Relaxed surfaces of WMo2Te6 (Cmcm)

Miller indices refer to the conventional cell with roughly a = 10.6 Å, b = 6.1 Å, c = 14.2 Å. A slab's termination, or an adsorbate's site, needn't be the most stable one. Unless it was free, the lattice is the bulk crystal's, which may come from another functional.

A (001) slab (4 Mo, 12 Te and 2 W atoms), relaxed in r2SCAN+rVV10:
18
Lattice="6.1355 0 0 3.0679 5.3135 0 0 0 25.4223" pbc="T T F"
Te 1.025 1.77 7.365
Te 4.09 3.542 7.364
Te 7.158 5.311 7.365
W 5.113 1.771 9.159
Mo 2.047 3.541 9.158
Mo 5.113 5.311 9.158
Te 1.025 1.77 10.954
Te 4.09 3.543 10.956
Te 7.158 5.311 10.954
Te 2.045 0.003 14.469
Te 5.113 1.771 14.467
Te 8.178 3.543 14.469
Mo 4.09 0.002 16.264
Mo 7.156 1.772 16.264
W 4.09 3.543 16.263
Te 2.045 0.002 18.057
Te 5.113 1.771 18.058
Te 8.179 3.543 18.057

A (001) slab (8 Mo, 24 Te and 4 W atoms), relaxed in r2SCAN+rVV10 with the first 18 atoms held:
36
Lattice="6.1355 0 0 3.0679 5.3135 0 0 0 39.6031" pbc="T T F"
Te 2.046 0.001 14.462
Te 5.113 1.77 14.46
Te 8.179 3.543 14.462
Mo 4.09 0.001 16.256
Mo 7.157 1.772 16.256
W 4.091 3.542 16.256
Te 2.046 0.001 18.051
Te 5.113 1.77 18.052
Te 8.179 3.543 18.051
Te 1.024 1.771 21.552
Te 4.09 3.543 21.551
Te 7.158 5.312 21.552
W 5.113 1.771 23.347
Mo 2.046 3.542 23.347
Mo 5.113 5.312 23.347
Te 1.024 1.771 25.141
Te 4.09 3.543 25.143
Te 7.158 5.312 25.141
Te 1.025 1.77 7.365
Te 4.09 3.542 7.364
Te 7.158 5.311 7.365
W 5.113 1.771 9.159
Mo 2.047 3.541 9.158
Mo 5.113 5.311 9.158
Te 1.025 1.77 10.954
Te 4.09 3.543 10.956
Te 7.158 5.311 10.954
Te 2.045 0.003 28.649
Te 5.113 1.771 28.647
Te 8.178 3.543 28.649
Mo 4.09 0.002 30.445
Mo 7.156 1.772 30.445
W 4.09 3.543 30.444
Te 2.045 0.002 32.238
Te 5.113 1.771 32.239
Te 8.179 3.543 32.238
